Relaxed structures from a DFT study of the etch step (*Si)2SiH2 + H(g) → (*Si)SiH3 + *Si• (H• breaking the Si-Si back bond; once the site has reacted with 1 H2) on Si(111), with one H on each top Si atom

They can include metastable forms and reference structures, such as a clean host or a free molecule. Learned potentials proposed many of the starting structures, and made any amorphous part.

A slab (H20Si54), relaxed in r2SCAN+rVV10 with the first 27 atoms held:
74
Lattice="11.531 0 0 -5.7655 9.9861 0 0 0 22.5" pbc="T T F"
H 1.922 1.11 6
H 5.765 1.11 6
H 9.609 1.11 6
H 0 4.438 6
H 3.844 4.438 6
H 7.687 4.438 6
H -1.922 7.767 6
H 1.922 7.767 6
H 5.766 7.767 6
Si 1.922 1.11 7.496
Si 5.765 1.11 7.496
Si 9.609 1.11 7.496
Si 0 4.438 7.496
Si 3.844 4.438 7.496
Si 7.687 4.438 7.496
Si -1.922 7.767 7.496
Si 1.922 7.767 7.496
Si 5.766 7.767 7.496
Si 0 0 8.28
Si 3.844 0 8.28
Si 7.687 0 8.28
Si -1.922 3.329 8.28
Si 1.922 3.329 8.28
Si 5.766 3.329 8.28
Si -3.844 6.657 8.28
Si 0 6.657 8.28
Si 3.844 6.657 8.28
Si 0.004 0.009 10.627
Si 7.683 0.01 10.627
Si 3.843 0.056 10.627
Si 9.609 3.324 10.629
Si 0.002 6.652 10.62
Si 3.844 6.673 10.626
Si 7.687 6.651 10.619
Si 2.003 3.28 10.651
Si 5.684 3.281 10.652
Si 0.027 2.237 11.391
Si 7.661 2.237 11.392
Si -1.921 5.543 11.41
Si 1.93 5.528 11.369
Si 5.759 5.529 11.368
Si -3.827 8.881 11.367
Si -0.016 8.882 11.369
Si 3.844 8.893 11.408
Si 3.844 2.168 11.687
Si 0.011 2.242 13.737
Si 7.675 2.242 13.738
Si 1.853 5.634 13.707
Si 5.841 5.646 13.705
Si -3.82 8.881 13.703
Si -0.018 8.875 13.705
Si -1.921 5.55 13.766
Si 3.844 8.918 13.758
H 3.889 3.488 14.061
Si 9.609 1.158 14.51
Si 0.007 4.447 14.539
Si 7.68 4.449 14.538
Si -1.921 7.773 14.517
Si 1.9 7.826 14.502
Si 5.793 7.835 14.502
Si 3.85 4.945 14.639
Si 1.766 0.999 14.666
Si 5.926 0.993 14.669
Si 3.846 2.014 14.694
H 9.61 1.164 16.006
H 0.032 4.456 16.034
H 7.655 4.459 16.032
H -1.921 7.804 16.013
H 1.876 7.787 15.997
H 5.817 7.793 15.997
H 1.41 0.779 16.106
H 6.285 0.774 16.108
H 3.841 2.546 16.112
H 3.854 4.938 16.123

A slab (H20Si54), relaxed in r2SCAN+rVV10 with the first 27 atoms held:
74
Lattice="11.531 0 0 -5.7655 9.9861 0 0 0 22.5" pbc="T T F"
H 1.922 1.11 6
H 5.765 1.11 6
H 9.609 1.11 6
H 0 4.438 6
H 3.844 4.438 6
H 7.687 4.438 6
H -1.922 7.767 6
H 1.922 7.767 6
H 5.766 7.767 6
Si 1.922 1.11 7.496
Si 5.765 1.11 7.496
Si 9.609 1.11 7.496
Si 0 4.438 7.496
Si 3.844 4.438 7.496
Si 7.687 4.438 7.496
Si -1.922 7.767 7.496
Si 1.922 7.767 7.496
Si 5.766 7.767 7.496
Si 0 0 8.28
Si 3.844 0 8.28
Si 7.687 0 8.28
Si -1.922 3.329 8.28
Si 1.922 3.329 8.28
Si 5.766 3.329 8.28
Si -3.844 6.657 8.28
Si 0 6.657 8.28
Si 3.844 6.657 8.28
Si 3.846 0.036 10.647
Si 1.913 3.324 10.643
Si 5.762 3.337 10.63
Si 9.601 3.32 10.629
Si 0.03 6.645 10.647
Si -3.786 6.692 10.583
Si 3.847 6.653 10.63
Si 1.909 9.98 10.63
Si 5.752 9.985 10.629
Si 5.834 5.588 11.292
Si -0.012 2.214 11.429
Si 7.673 2.212 11.418
Si -1.912 5.542 11.398
Si -3.845 8.889 11.398
Si -0.012 8.871 11.422
Si 3.831 8.87 11.417
Si 3.835 2.259 11.485
Si 1.952 5.523 11.486
Si 5.838 5.589 13.596
H 4.562 4.846 13.739
Si -2.001 5.529 13.739
Si -3.902 8.816 13.739
Si -0.043 2.197 13.785
Si 7.636 2.189 13.769
Si -0.041 8.854 13.775
Si 3.79 8.851 13.771
Si 3.764 2.171 13.867
Si 1.845 5.506 13.865
Si 1.847 1.008 14.537
Si 9.562 1.084 14.535
Si -0.122 4.427 14.536
Si 7.625 4.411 14.505
Si -1.973 7.738 14.52
Si 5.708 7.726 14.505
Si 5.721 1.079 14.565
Si 1.874 7.745 14.564
Si 3.215 4.075 15.148
H 1.826 0.946 16.029
H 9.562 1.086 16.031
H -0.187 4.44 16.028
H 7.584 4.475 15.998
H 4.297 4.695 15.96
H -1.981 7.734 16.016
H 5.743 7.661 15.998
H 5.777 1.06 16.059
H 1.886 7.8 16.059
H 2.252 3.522 16.156

A slab (H20Si54), relaxed in r2SCAN+rVV10 with the first 27 atoms held:
74
Lattice="11.531 0 0 -5.7655 9.9861 0 0 0 22.5" pbc="T T F"
H 1.922 1.11 6
H 5.765 1.11 6
H 9.609 1.11 6
H 0 4.438 6
H 3.844 4.438 6
H 7.687 4.438 6
H -1.922 7.767 6
H 1.922 7.767 6
H 5.766 7.767 6
Si 1.922 1.11 7.496
Si 5.765 1.11 7.496
Si 9.609 1.11 7.496
Si 0 4.438 7.496
Si 3.844 4.438 7.496
Si 7.687 4.438 7.496
Si -1.922 7.767 7.496
Si 1.922 7.767 7.496
Si 5.766 7.767 7.496
Si 0 0 8.28
Si 3.844 0 8.28
Si 7.687 0 8.28
Si -1.922 3.329 8.28
Si 1.922 3.329 8.28
Si 5.766 3.329 8.28
Si -3.844 6.657 8.28
Si 0 6.657 8.28
Si 3.844 6.657 8.28
Si -0.004 0.013 10.629
Si 7.692 0.013 10.629
Si -1.922 3.343 10.63
Si 1.929 3.329 10.63
Si 5.758 3.328 10.63
Si 0.027 6.638 10.648
Si 7.66 6.637 10.648
Si 3.844 6.667 10.643
Si -1.922 9.919 10.583
Si 3.844 2.139 11.293
Si 0.001 2.235 11.416
Si 7.688 2.235 11.417
Si -1.921 5.562 11.423
Si -3.854 8.87 11.397
Si 0.011 8.872 11.396
Si 3.845 8.891 11.429
Si 1.959 5.537 11.484
Si 5.729 5.536 11.485
Si 3.846 2.133 13.597
H 3.847 3.611 13.736
Si -3.819 8.956 13.737
Si -0.021 8.954 13.736
Si -0.002 2.279 13.768
Si 7.691 2.279 13.769
Si -1.92 5.595 13.775
Si 3.845 8.926 13.784
Si 1.923 5.636 13.864
Si 5.769 5.639 13.864
Si 1.929 1.178 14.503
Si 5.762 1.176 14.503
Si 9.611 1.164 14.533
Si -1.92 7.826 14.518
Si 1.873 7.879 14.533
Si 5.818 7.881 14.535
Si -0.002 4.491 14.562
Si 7.694 4.491 14.563
Si 3.846 5.163 15.146
H 2.001 1.179 15.996
H 5.689 1.177 15.996
H 9.611 1.163 16.029
H 3.849 3.915 15.959
H -1.919 7.838 16.013
H 1.829 7.929 16.026
H 5.861 7.93 16.027
H -0.043 4.452 16.057
H 7.736 4.453 16.057
H 3.845 6.272 16.155

A slab (H20Si54), relaxed in r2SCAN+rVV10 with the first 27 atoms held:
74
Lattice="11.531 0 0 -5.7655 9.9861 0 0 0 25" pbc="T T F"
H 1.922 1.11 6
H 5.765 1.11 6
H 9.609 1.11 6
H 0 4.438 6
H 3.844 4.438 6
H 7.687 4.438 6
H -1.922 7.767 6
H 1.922 7.767 6
H 5.766 7.767 6
Si 1.922 1.11 7.496
Si 5.765 1.11 7.496
Si 9.609 1.11 7.496
Si 0 4.438 7.496
Si 3.844 4.438 7.496
Si 7.687 4.438 7.496
Si -1.922 7.767 7.496
Si 1.922 7.767 7.496
Si 5.766 7.767 7.496
Si 0 0 8.28
Si 3.844 0 8.28
Si 7.687 0 8.28
Si -1.922 3.329 8.28
Si 1.922 3.329 8.28
Si 5.766 3.329 8.28
Si -3.844 6.657 8.28
Si 0 6.657 8.28
Si 3.844 6.657 8.28
Si -0.004 0.013 10.629
Si 7.692 0.013 10.629
Si -1.922 3.343 10.63
Si 1.929 3.33 10.63
Si 5.758 3.328 10.63
Si 0.027 6.639 10.648
Si 7.66 6.637 10.648
Si 3.844 6.668 10.643
Si -1.923 9.92 10.583
Si 3.843 2.14 11.293
Si 0.001 2.235 11.416
Si 7.688 2.235 11.417
Si -1.921 5.562 11.423
Si -3.854 8.87 11.397
Si 0.011 8.872 11.396
Si 3.844 8.891 11.43
Si 1.959 5.537 11.484
Si 5.729 5.536 11.485
Si 3.846 2.133 13.597
H 3.85 3.612 13.737
Si -3.819 8.957 13.737
Si -0.021 8.954 13.736
Si -0.002 2.28 13.768
Si 7.691 2.279 13.769
Si -1.921 5.596 13.775
Si 3.845 8.927 13.784
Si 1.922 5.636 13.864
Si 5.769 5.64 13.864
Si 1.929 1.18 14.504
Si 5.762 1.176 14.503
Si 9.61 1.165 14.534
Si -1.92 7.826 14.518
Si 1.873 7.879 14.533
Si 5.818 7.882 14.535
Si -0.002 4.491 14.562
Si 7.693 4.492 14.563
Si 3.846 5.163 15.146
H 2.001 1.18 15.996
H 5.689 1.176 15.996
H 9.611 1.164 16.029
H 3.849 3.916 15.959
H -1.919 7.839 16.013
H 1.828 7.929 16.026
H 5.861 7.93 16.027
H -0.044 4.453 16.057
H 7.735 4.454 16.057
H 3.844 6.273 16.155

A slab (H21Si54, net moment 1 μB), relaxed in r2SCAN+rVV10 with the first 27 atoms held:
75
Lattice="11.531 0 0 -5.7655 9.9861 0 0 0 25" pbc="T T F"
H 1.922 1.11 6
H 5.765 1.11 6
H 9.609 1.11 6
H 0 4.438 6
H 3.844 4.438 6
H 7.687 4.438 6
H -1.922 7.767 6
H 1.922 7.767 6
H 5.766 7.767 6
Si 1.922 1.11 7.496
Si 5.765 1.11 7.496
Si 9.609 1.11 7.496
Si 0 4.438 7.496
Si 3.844 4.438 7.496
Si 7.687 4.438 7.496
Si -1.922 7.767 7.496
Si 1.922 7.767 7.496
Si 5.766 7.767 7.496
Si 0 0 8.28
Si 3.844 0 8.28
Si 7.687 0 8.28
Si -1.922 3.329 8.28
Si 1.922 3.329 8.28
Si 5.766 3.329 8.28
Si -3.844 6.657 8.28
Si 0 6.657 8.28
Si 3.844 6.657 8.28
Si 0.009 0.002 10.627
Si 7.699 0.01 10.628
Si -1.917 3.333 10.629
Si 1.925 3.322 10.621
Si 5.759 3.323 10.642
Si -0.003 6.662 10.613
Si 3.848 6.66 10.638
Si -1.914 9.951 10.607
Si 7.647 6.623 10.665
Si 0.006 2.222 11.415
Si 3.84 2.176 11.365
Si 7.693 2.23 11.423
Si 1.922 5.55 11.38
Si -1.915 5.554 11.411
Si -3.837 8.862 11.398
Si 0.021 8.875 11.406
Si 3.854 8.884 11.416
Si 5.708 5.513 11.535
Si 3.844 2.165 13.693
Si 1.899 5.626 13.692
Si -3.777 8.915 13.737
Si 0.024 2.239 13.767
Si 7.709 2.277 13.775
Si -1.833 5.579 13.756
Si 0.048 8.917 13.752
Si 3.888 8.916 13.765
Si 5.818 5.615 13.944
H 3.749 3.618 14.027
Si 1.941 1.122 14.521
Si 5.791 1.15 14.517
Si 9.624 1.148 14.529
Si 0.078 4.457 14.526
Si 7.796 4.499 14.546
Si -1.862 7.798 14.518
Si 1.969 7.798 14.516
Si 5.846 7.873 14.54
Si 4.706 4.821 15.875
H 1.967 1.111 16.016
H 5.763 1.094 16.009
H 9.626 1.137 16.025
H 0.08 4.475 16.021
H 7.861 4.451 16.041
H 3.228 4.95 15.992
H -1.88 7.801 16.013
H 1.95 7.762 16.011
H 5.855 7.984 16.03
H 5.087 3.42 16.188
H 5.318 5.678 16.929

A slab (H21Si54, net moment 1 μB), relaxed in r2SCAN+rVV10 with the first 27 atoms held:
75
Lattice="11.531 0 0 -5.7655 9.9861 0 0 0 25" pbc="T T F"
H 1.922 1.11 6
H 5.765 1.11 6
H 9.609 1.11 6
H 0 4.438 6
H 3.844 4.438 6
H 7.687 4.438 6
H -1.922 7.767 6
H 1.922 7.767 6
H 5.766 7.767 6
Si 1.922 1.11 7.496
Si 5.765 1.11 7.496
Si 9.609 1.11 7.496
Si 0 4.438 7.496
Si 3.844 4.438 7.496
Si 7.687 4.438 7.496
Si -1.922 7.767 7.496
Si 1.922 7.767 7.496
Si 5.766 7.767 7.496
Si 0 0 8.28
Si 3.844 0 8.28
Si 7.687 0 8.28
Si -1.922 3.329 8.28
Si 1.922 3.329 8.28
Si 5.766 3.329 8.28
Si -3.844 6.657 8.28
Si 0 6.657 8.28
Si 3.844 6.657 8.28
Si 7.679 0.003 10.627
Si 11.52 0.01 10.628
Si 1.928 3.324 10.642
Si 5.764 3.323 10.621
Si 9.605 3.333 10.629
Si -3.838 6.662 10.612
Si 3.841 6.66 10.638
Si -1.93 9.953 10.608
Si 0.041 6.625 10.665
Si -0.004 2.23 11.423
Si 3.848 2.179 11.367
Si 7.683 2.222 11.415
Si -1.926 5.554 11.411
Si 5.769 5.551 11.38
Si -3.863 8.875 11.405
Si -0.005 8.863 11.398
Si 3.835 8.884 11.415
Si 1.981 5.514 11.534
Si 3.846 2.161 13.695
Si 5.792 5.627 13.692
Si -0.064 8.913 13.737
Si 7.666 2.238 13.766
Si -0.019 2.276 13.775
Si -2.007 5.578 13.754
Si -3.888 8.915 13.752
Si 3.801 8.916 13.763
Si 1.873 5.615 13.944
H 3.931 3.613 14.037
Si 1.899 1.147 14.518
Si 5.751 1.12 14.522
Si 9.597 1.148 14.529
Si -0.104 4.499 14.545
Si 7.613 4.456 14.526
Si -1.977 7.797 14.518
Si 5.72 7.8 14.516
Si 1.846 7.872 14.54
Si 2.988 4.82 15.874
H 1.927 1.09 16.01
H 5.726 1.109 16.017
H 9.595 1.136 16.025
H -0.169 4.452 16.04
H 7.615 4.474 16.021
H 4.465 4.952 15.988
H -1.958 7.798 16.014
H 5.739 7.765 16.011
H 1.838 7.985 16.029
H 2.607 3.42 16.19
H 2.375 5.679 16.926

A slab (H21Si54, net moment 1 μB), relaxed in r2SCAN+rVV10 with the first 27 atoms held:
75
Lattice="11.531 0 0 -5.7655 9.9861 0 0 0 25" pbc="T T F"
H 1.922 1.11 6
H 5.765 1.11 6
H 9.609 1.11 6
H 0 4.438 6
H 3.844 4.438 6
H 7.687 4.438 6
H -1.922 7.767 6
H 1.922 7.767 6
H 5.766 7.767 6
Si 1.922 1.11 7.496
Si 5.765 1.11 7.496
Si 9.609 1.11 7.496
Si 0 4.438 7.496
Si 3.844 4.438 7.496
Si 7.687 4.438 7.496
Si -1.922 7.767 7.496
Si 1.922 7.767 7.496
Si 5.766 7.767 7.496
Si 0 0 8.28
Si 3.844 0 8.28
Si 7.687 0 8.28
Si -1.922 3.329 8.28
Si 1.922 3.329 8.28
Si 5.766 3.329 8.28
Si -3.844 6.657 8.28
Si 0 6.657 8.28
Si 3.844 6.657 8.28
Si 7.679 0.003 10.627
Si 11.52 0.011 10.628
Si 1.929 3.324 10.642
Si 5.764 3.322 10.621
Si 9.605 3.334 10.629
Si -3.839 6.662 10.613
Si 3.841 6.66 10.638
Si -1.929 9.953 10.608
Si 0.041 6.625 10.665
Si -0.004 2.23 11.422
Si 3.849 2.179 11.366
Si 7.684 2.222 11.415
Si 5.768 5.55 11.38
Si -1.926 5.555 11.411
Si -3.862 8.875 11.405
Si -0.005 8.863 11.398
Si 3.836 8.884 11.414
Si 1.98 5.514 11.535
Si 3.85 2.166 13.695
Si 5.794 5.629 13.692
Si -0.062 8.912 13.737
Si 7.666 2.238 13.766
Si -0.019 2.277 13.774
Si -2.01 5.579 13.754
Si -3.886 8.919 13.751
Si 3.802 8.915 13.762
Si 1.87 5.613 13.944
H 3.946 3.618 14.035
Si 5.752 1.119 14.521
Si 9.598 1.147 14.529
Si 1.901 1.152 14.518
Si -0.108 4.499 14.544
Si 7.613 4.455 14.527
Si -1.977 7.797 14.518
Si 5.723 7.802 14.516
Si 1.847 7.871 14.54
Si 2.978 4.826 15.88
H 1.927 1.095 16.009
H 5.728 1.108 16.016
H 9.596 1.134 16.024
H -0.171 4.449 16.039
H 7.616 4.473 16.021
H 4.45 4.998 16.005
H -1.958 7.799 16.014
H 5.741 7.768 16.01
H 1.84 7.984 16.03
H 2.636 3.414 16.186
H 2.329 5.663 16.928

A slab (H21Si54, net moment 1 μB), relaxed in r2SCAN+rVV10 with the first 27 atoms held:
75
Lattice="11.531 0 0 -5.7655 9.9861 0 0 0 25" pbc="T T F"
H 1.922 1.11 6
H 5.765 1.11 6
H 9.609 1.11 6
H 0 4.438 6
H 3.844 4.438 6
H 7.687 4.438 6
H -1.922 7.767 6
H 1.922 7.767 6
H 5.766 7.767 6
Si 1.922 1.11 7.496
Si 5.765 1.11 7.496
Si 9.609 1.11 7.496
Si 0 4.438 7.496
Si 3.844 4.438 7.496
Si 7.687 4.438 7.496
Si -1.922 7.767 7.496
Si 1.922 7.767 7.496
Si 5.766 7.767 7.496
Si 0 0 8.28
Si 3.844 0 8.28
Si 7.687 0 8.28
Si -1.922 3.329 8.28
Si 1.922 3.329 8.28
Si 5.766 3.329 8.28
Si -3.844 6.657 8.28
Si 0 6.657 8.28
Si 3.844 6.657 8.28
Si 0.009 0.001 10.627
Si 7.7 0.009 10.628
Si -1.915 3.333 10.629
Si 1.925 3.323 10.621
Si 5.759 3.322 10.642
Si -0.002 6.661 10.612
Si 3.848 6.658 10.638
Si -1.913 9.95 10.608
Si 7.648 6.621 10.666
Si 0.007 2.221 11.414
Si 3.839 2.176 11.365
Si 7.694 2.229 11.42
Si -1.913 5.553 11.412
Si 1.921 5.55 11.382
Si -3.837 8.86 11.398
Si 0.021 8.875 11.407
Si 3.854 8.882 11.416
Si 5.709 5.511 11.537
Si 3.841 2.17 13.694
Si 1.904 5.625 13.695
Si -3.775 8.911 13.738
Si 0.026 2.238 13.766
Si 7.712 2.275 13.771
Si -1.826 5.577 13.756
Si 0.047 8.922 13.753
Si 3.889 8.911 13.764
Si 5.825 5.609 13.947
H 3.734 3.624 14.028
Si 1.942 1.119 14.52
Si 9.627 1.144 14.527
Si 5.79 1.156 14.516
Si 0.083 4.455 14.526
Si 7.804 4.495 14.543
Si -1.859 7.797 14.518
Si 1.966 7.799 14.515
Si 5.847 7.869 14.541
Si 4.72 4.839 15.89
H 1.966 1.109 16.015
H 5.767 1.102 16.008
H 9.628 1.135 16.023
H 7.869 4.441 16.037
H 0.081 4.47 16.021
H 3.258 5.072 16.026
H -1.88 7.799 16.014
H 1.948 7.767 16.01
H 5.853 7.981 16.03
H 5.007 3.414 16.19
H 5.41 5.646 16.935

A slab (H21Si54, net moment 1 μB), relaxed in r2SCAN+rVV10 with the first 27 atoms held:
75
Lattice="11.531 0 0 -5.7655 9.9861 0 0 0 25" pbc="T T F"
H 1.922 1.11 6
H 5.766 1.11 6
H 9.609 1.11 6
H 0 4.438 6
H 3.844 4.438 6
H 7.687 4.438 6
H -1.922 7.767 6
H 1.922 7.767 6
H 5.766 7.767 6
Si 1.922 1.11 7.496
Si 5.766 1.11 7.496
Si 9.609 1.11 7.496
Si 0 4.438 7.496
Si 3.844 4.438 7.496
Si 7.687 4.438 7.496
Si -1.922 7.767 7.496
Si 1.922 7.767 7.496
Si 5.766 7.767 7.496
Si 0 0 8.28
Si 3.844 0 8.28
Si 7.687 0 8.28
Si -1.922 3.329 8.28
Si 1.922 3.329 8.28
Si 5.766 3.329 8.28
Si -3.844 6.658 8.28
Si 0 6.658 8.28
Si 3.844 6.658 8.28
Si 0.009 0.003 10.627
Si 7.699 0.01 10.628
Si -1.917 3.334 10.629
Si 1.924 3.323 10.621
Si 5.758 3.323 10.642
Si -0.004 6.663 10.613
Si 3.848 6.66 10.638
Si -1.914 9.951 10.607
Si 7.646 6.624 10.665
Si 0.005 2.222 11.414
Si 3.839 2.177 11.364
Si 7.693 2.23 11.422
Si -1.916 5.554 11.411
Si 1.921 5.551 11.38
Si -3.838 8.862 11.398
Si 0.021 8.876 11.406
Si 3.854 8.884 11.416
Si 5.708 5.513 11.535
Si 3.843 2.165 13.693
Si 1.897 5.628 13.692
Si -3.777 8.916 13.737
Si 0.023 2.24 13.765
Si 7.709 2.276 13.774
Si -1.832 5.58 13.754
Si 0.047 8.917 13.752
Si 3.888 8.915 13.764
Si 5.821 5.615 13.944
H 3.752 3.618 14.028
Si 1.94 1.123 14.521
Si 5.79 1.15 14.516
Si 9.624 1.148 14.529
Si 0.078 4.457 14.526
Si 7.798 4.498 14.544
Si -1.863 7.799 14.518
Si 1.969 7.8 14.516
Si 5.846 7.873 14.54
Si 4.709 4.827 15.878
H 1.965 1.112 16.016
H 5.763 1.094 16.008
H 9.627 1.137 16.025
H 7.863 4.45 16.039
H 0.077 4.474 16.021
H 3.235 4.986 15.998
H -1.881 7.8 16.014
H 1.949 7.764 16.011
H 5.854 7.984 16.03
H 5.064 3.419 16.187
H 5.343 5.671 16.929
